Relaxed structures from a DFT study of atomic H adsorbed on Mo(321) precovered with 10.8 F per nm²

They can include metastable forms and reference structures, such as a clean host or a free molecule. Learned potentials proposed many of the starting structures, and made any amorphous part.

A slab (F12HMo66), relaxed in rev-vdW-DF2 with the first 30 atoms held:
79
Lattice="9.9571 0 0 -1.9914 11.1768 0 0 0 22.5" pbc="T T F"
Mo 0 0 6
Mo 7.966 1.863 6
Mo 5.974 3.726 6
Mo 3.983 5.588 6
Mo 1.991 7.451 6
Mo 0 9.314 6
Mo 2.987 0.532 6.841
Mo 0.996 2.395 6.841
Mo 8.961 4.258 6.841
Mo 6.97 6.121 6.841
Mo 4.978 7.983 6.841
Mo 2.987 9.846 6.841
Mo 5.974 1.065 7.683
Mo 3.983 2.927 7.683
Mo 1.991 4.79 7.683
Mo 0 6.653 7.683
Mo 7.966 8.516 7.683
Mo 5.974 10.379 7.683
Mo 8.961 1.597 8.525
Mo 6.97 3.46 8.525
Mo 4.978 5.322 8.525
Mo 2.987 7.185 8.525
Mo 0.996 9.048 8.525
Mo -0.996 10.911 8.525
Mo 3.983 0.266 9.366
Mo 1.991 2.129 9.366
Mo 0 3.992 9.366
Mo 7.966 5.854 9.366
Mo 5.974 7.717 9.366
Mo 3.983 9.58 9.366
Mo 6.994 0.808 10.201
Mo 5.007 2.679 10.206
Mo 3.011 4.548 10.204
Mo 1.02 6.4 10.214
Mo -0.974 8.263 10.214
Mo 6.99 10.123 10.214
Mo 0.043 1.315 11.092
Mo 8.006 3.185 11.092
Mo 6.009 5.058 11.075
Mo 4.026 6.912 11.086
Mo 2.043 8.762 11.102
Mo 0.049 10.625 11.094
Mo 5.003 0.009 11.841
Mo 2.99 1.877 11.836
Mo 0.995 3.744 11.854
Mo -0.992 5.608 11.864
Mo 6.988 7.451 11.871
Mo 5.001 9.329 11.862
Mo 5.948 2.321 12.693
Mo 3.94 4.151 12.708
Mo -0.025 7.875 12.742
Mo 7.934 9.736 12.727
Mo 7.921 0.458 12.757
Mo 1.975 6.007 12.769
Mo 1.038 1.172 13.52
Mo 8.981 3.028 13.503
Mo 3.039 8.626 13.544
Mo 1.029 10.493 13.537
Mo 6.971 4.843 13.6
Mo 5.049 6.755 13.581
H 5.414 3.585 13.993
Mo 3.988 1.535 14.347
Mo 0.049 5.287 14.336
Mo 2.025 3.409 14.363
Mo 8.007 7.183 14.352
Mo 5.993 9.023 14.377
Mo 3.98 10.861 14.37
F 9.054 1.236 14.632
F 3.118 6.852 14.675
F 1.127 8.727 14.672
F -0.894 10.576 14.656
F 7.895 3.736 15.192
F 5.707 5.587 15.196
F 5.168 0.804 15.901
F 3.187 2.654 15.9
F 1.219 4.541 15.883
F -0.739 6.459 15.853
F 7.239 8.357 15.877
F 5.224 10.195 15.89

A slab (F12HMo66), relaxed in rev-vdW-DF2 with the first 30 atoms held:
79
Lattice="9.9571 0 0 -1.9914 11.1768 0 0 0 22.5" pbc="T T F"
Mo 0 0 6
Mo 7.966 1.863 6
Mo 5.974 3.726 6
Mo 3.983 5.588 6
Mo 1.991 7.451 6
Mo 0 9.314 6
Mo 2.987 0.532 6.841
Mo 0.996 2.395 6.841
Mo 8.961 4.258 6.841
Mo 6.97 6.121 6.841
Mo 4.978 7.983 6.841
Mo 2.987 9.846 6.841
Mo 5.974 1.065 7.683
Mo 3.983 2.927 7.683
Mo 1.991 4.79 7.683
Mo 0 6.653 7.683
Mo 7.966 8.516 7.683
Mo 5.974 10.379 7.683
Mo 8.961 1.597 8.525
Mo 6.97 3.46 8.525
Mo 4.978 5.322 8.525
Mo 2.987 7.185 8.525
Mo 0.996 9.048 8.525
Mo -0.996 10.911 8.525
Mo 3.983 0.266 9.366
Mo 1.991 2.129 9.366
Mo 0 3.992 9.366
Mo 7.966 5.854 9.366
Mo 5.974 7.717 9.366
Mo 3.983 9.58 9.366
Mo 6.997 0.808 10.22
Mo 5.001 2.675 10.211
Mo 3.012 4.538 10.213
Mo 1.017 6.402 10.203
Mo -0.97 8.264 10.203
Mo 6.991 10.12 10.219
Mo 0.048 1.309 11.098
Mo 8.01 3.169 11.098
Mo 6.018 5.036 11.105
Mo 4.028 6.886 11.057
Mo 2.039 8.766 11.083
Mo 0.045 10.621 11.098
Mo 3.007 1.877 11.848
Mo 1.011 3.733 11.844
Mo -0.979 5.604 11.84
Mo 4.998 0.015 11.853
Mo 6.963 7.46 11.871
Mo 4.998 9.313 11.877
Mo 5.948 2.265 12.741
Mo 1.963 6.015 12.728
Mo -0.026 7.857 12.735
Mo 7.937 9.725 12.734
Mo 7.943 0.401 12.757
Mo 3.956 4.138 12.751
Mo 1.029 1.166 13.53
Mo 8.992 3.039 13.523
Mo 7.02 4.875 13.535
Mo 2.969 8.557 13.461
Mo 1.022 10.483 13.542
Mo 5.02 6.735 13.595
H 3.052 6.745 14.154
Mo 8.023 7.141 14.349
Mo 3.974 1.523 14.372
Mo 1.983 3.386 14.367
Mo 0.026 5.271 14.373
Mo 5.889 8.972 14.371
Mo 3.974 10.859 14.376
F 5.067 4.875 14.622
F -0.908 10.549 14.631
F 9.066 1.262 14.653
F 7.065 3.092 14.655
F 1.113 8.73 14.69
F 5.071 7.374 15.59
F 7.425 8.495 15.754
F 5.191 0.847 15.898
F 3.184 2.679 15.897
F 1.192 4.523 15.909
F -0.745 6.434 15.896
F 5.152 10.179 15.899

A slab (F12HMo66), relaxed in rev-vdW-DF2 with the first 30 atoms held:
79
Lattice="9.9571 0 0 -1.9914 11.1768 0 0 0 22.5" pbc="T T F"
Mo 0 0 6
Mo 7.966 1.863 6
Mo 5.974 3.726 6
Mo 3.983 5.588 6
Mo 1.991 7.451 6
Mo 0 9.314 6
Mo 2.987 0.532 6.841
Mo 0.996 2.395 6.841
Mo 8.961 4.258 6.841
Mo 6.97 6.121 6.841
Mo 4.978 7.983 6.841
Mo 2.987 9.846 6.841
Mo 5.974 1.065 7.683
Mo 3.983 2.927 7.683
Mo 1.991 4.79 7.683
Mo 0 6.653 7.683
Mo 7.966 8.516 7.683
Mo 5.974 10.379 7.683
Mo 8.961 1.597 8.525
Mo 6.97 3.46 8.525
Mo 4.978 5.322 8.525
Mo 2.987 7.185 8.525
Mo 0.996 9.048 8.525
Mo -0.996 10.911 8.525
Mo 3.983 0.266 9.366
Mo 1.991 2.129 9.366
Mo 0 3.992 9.366
Mo 7.966 5.854 9.366
Mo 5.974 7.717 9.366
Mo 3.983 9.58 9.366
Mo 6.992 0.813 10.216
Mo 5.002 2.676 10.215
Mo 3.005 4.534 10.206
Mo 1.016 6.401 10.194
Mo -0.97 8.262 10.213
Mo 6.991 10.118 10.22
Mo 0.044 1.307 11.101
Mo 8.004 3.178 11.11
Mo 6.02 5.02 11.079
Mo 4.039 6.892 11.07
Mo 2.036 8.766 11.078
Mo 0.045 10.626 11.092
Mo 3.005 1.88 11.848
Mo 1.01 3.728 11.838
Mo 4.994 9.336 11.846
Mo 4.995 0.005 11.857
Mo -0.99 5.606 11.87
Mo 6.989 7.439 11.886
Mo 3.946 4.146 12.737
Mo 1.967 6.02 12.72
Mo -0.013 7.881 12.729
Mo 7.947 9.712 12.741
Mo 7.929 0.403 12.756
Mo 5.953 2.265 12.756
Mo 1.031 1.16 13.526
Mo 8.993 3.027 13.526
Mo 4.981 6.771 13.493
Mo 2.997 8.541 13.483
Mo 1.022 10.486 13.537
Mo 7.059 4.864 13.654
H 3.07 6.764 14.206
Mo 0.089 5.317 14.339
Mo 3.976 1.519 14.371
Mo 1.986 3.392 14.367
Mo 7.926 7.132 14.373
Mo 5.943 8.974 14.382
Mo 3.973 10.849 14.373
F 7.021 3.001 14.646
F 4.949 4.943 14.568
F 9.063 1.243 14.65
F 1.143 8.746 14.683
F -0.909 10.564 14.657
F 7.211 5.526 15.62
F -0.452 6.705 15.733
F 5.188 0.83 15.9
F 3.187 2.678 15.893
F 1.227 4.552 15.898
F 7.183 8.353 15.888
F 5.124 10.098 15.91

A slab (F12HMo66), relaxed in rev-vdW-DF2 with the first 30 atoms held:
79
Lattice="9.9571 0 0 -1.9914 11.1768 0 0 0 22.5" pbc="T T F"
Mo 0 0 6
Mo 7.966 1.863 6
Mo 5.974 3.726 6
Mo 3.983 5.588 6
Mo 1.991 7.451 6
Mo 0 9.314 6
Mo 2.987 0.532 6.841
Mo 0.996 2.395 6.841
Mo 8.961 4.258 6.841
Mo 6.97 6.121 6.841
Mo 4.978 7.983 6.841
Mo 2.987 9.846 6.841
Mo 5.974 1.065 7.683
Mo 3.983 2.927 7.683
Mo 1.991 4.79 7.683
Mo 0 6.653 7.683
Mo 7.966 8.516 7.683
Mo 5.974 10.379 7.683
Mo 8.961 1.597 8.525
Mo 6.97 3.46 8.525
Mo 4.978 5.322 8.525
Mo 2.987 7.185 8.525
Mo 0.996 9.048 8.525
Mo -0.996 10.911 8.525
Mo 3.983 0.266 9.366
Mo 1.991 2.129 9.366
Mo 0 3.992 9.366
Mo 7.966 5.854 9.366
Mo 5.974 7.717 9.366
Mo 3.983 9.58 9.366
Mo 6.989 0.815 10.209
Mo 5.004 2.674 10.218
Mo 3.01 4.544 10.204
Mo 1.016 6.406 10.189
Mo -0.971 8.27 10.21
Mo 6.994 10.122 10.216
Mo 0.052 1.311 11.096
Mo 8.014 3.174 11.093
Mo 6.021 5.038 11.099
Mo 4.021 6.9 11.094
Mo 2.027 8.763 11.082
Mo 0.051 10.629 11.098
Mo 3.012 1.891 11.847
Mo 1.021 3.737 11.839
Mo 4.991 9.332 11.85
Mo 4.997 -0.001 11.867
Mo -0.976 5.612 11.856
Mo 6.973 7.459 11.861
Mo 7.938 0.413 12.732
Mo 5.944 2.272 12.743
Mo 1.976 6.014 12.738
Mo -0.032 7.877 12.73
Mo 3.956 4.159 12.763
Mo 7.935 9.726 12.752
Mo 1.036 1.176 13.538
Mo 8.961 3.027 13.506
Mo 7.015 4.886 13.531
Mo 4.988 6.755 13.511
Mo 1.048 10.49 13.54
Mo 3.025 8.57 13.566
Mo 0.042 5.32 14.341
Mo 6.005 9.005 14.337
Mo 3.983 1.534 14.377
Mo 1.959 3.36 14.372
Mo 7.995 7.123 14.372
Mo 3.992 10.878 14.371
H 1.733 6.391 14.479
F 9.059 1.254 14.641
F 5.056 4.958 14.632
F 7.063 3.111 14.667
F 1.121 8.752 14.695
F -0.89 10.572 14.656
F 3.906 7.499 15.212
F 5.224 0.867 15.897
F 3.188 2.683 15.9
F 1.033 4.329 15.925
F -0.738 6.454 15.894
F 7.187 8.271 15.88
F 5.224 10.181 15.861

A slab (F12HMo66), relaxed in rev-vdW-DF2 with the first 30 atoms held:
79
Lattice="9.9571 0 0 -1.9914 11.1768 0 0 0 22.5" pbc="T T F"
Mo 0 0 6
Mo 7.966 1.863 6
Mo 5.974 3.726 6
Mo 3.983 5.588 6
Mo 1.991 7.451 6
Mo 0 9.314 6
Mo 2.987 0.532 6.841
Mo 0.996 2.395 6.841
Mo 8.961 4.258 6.841
Mo 6.97 6.121 6.841
Mo 4.978 7.983 6.841
Mo 2.987 9.846 6.841
Mo 5.974 1.065 7.683
Mo 3.983 2.927 7.683
Mo 1.991 4.79 7.683
Mo 0 6.653 7.683
Mo 7.966 8.516 7.683
Mo 5.974 10.379 7.683
Mo 8.961 1.597 8.525
Mo 6.97 3.46 8.525
Mo 4.978 5.322 8.525
Mo 2.987 7.185 8.525
Mo 0.996 9.048 8.525
Mo -0.996 10.911 8.525
Mo 3.983 0.266 9.366
Mo 1.991 2.129 9.366
Mo 0 3.992 9.366
Mo 7.966 5.854 9.366
Mo 5.974 7.717 9.366
Mo 3.983 9.58 9.366
Mo 6.996 0.816 10.22
Mo 4.998 2.671 10.209
Mo 3.01 4.533 10.202
Mo 1.017 6.399 10.211
Mo -0.97 8.259 10.213
Mo 6.987 10.125 10.214
Mo 0.037 1.318 11.115
Mo 8.009 3.165 11.087
Mo 6.03 5.024 11.095
Mo 4.037 6.89 11.068
Mo 2.034 8.77 11.074
Mo 0.039 10.624 11.095
Mo 3 1.876 11.844
Mo 6.985 7.468 11.849
Mo 4.988 9.329 11.845
Mo 4.988 0.007 11.856
Mo 1 3.733 11.864
Mo -0.968 5.585 11.884
Mo 5.931 2.263 12.735
Mo 3.949 4.149 12.734
Mo 1.983 6.038 12.708
Mo -0.008 7.86 12.745
Mo 7.932 9.714 12.736
Mo 7.93 0.401 12.763
Mo 1.027 1.15 13.531
Mo 6.99 4.895 13.521
Mo 4.996 6.768 13.5
Mo 2.993 8.549 13.482
Mo 1.02 10.474 13.53
Mo 9.057 3.033 13.665
H 3.107 6.772 14.2
Mo 2.051 3.438 14.345
Mo 3.973 1.525 14.372
Mo -0.013 5.29 14.375
Mo 7.96 7.128 14.374
Mo 5.935 8.969 14.375
Mo 3.969 10.843 14.369
F 9.038 1.162 14.646
F 6.953 3.052 14.552
F 5.066 5 14.663
F 1.132 8.743 14.701
F -0.909 10.544 14.655
F 9.198 3.693 15.634
F 1.557 4.854 15.739
F 5.188 0.83 15.893
F 3.222 2.706 15.89
F -0.757 6.513 15.885
F 7.147 8.271 15.895
F 5.12 10.088 15.909
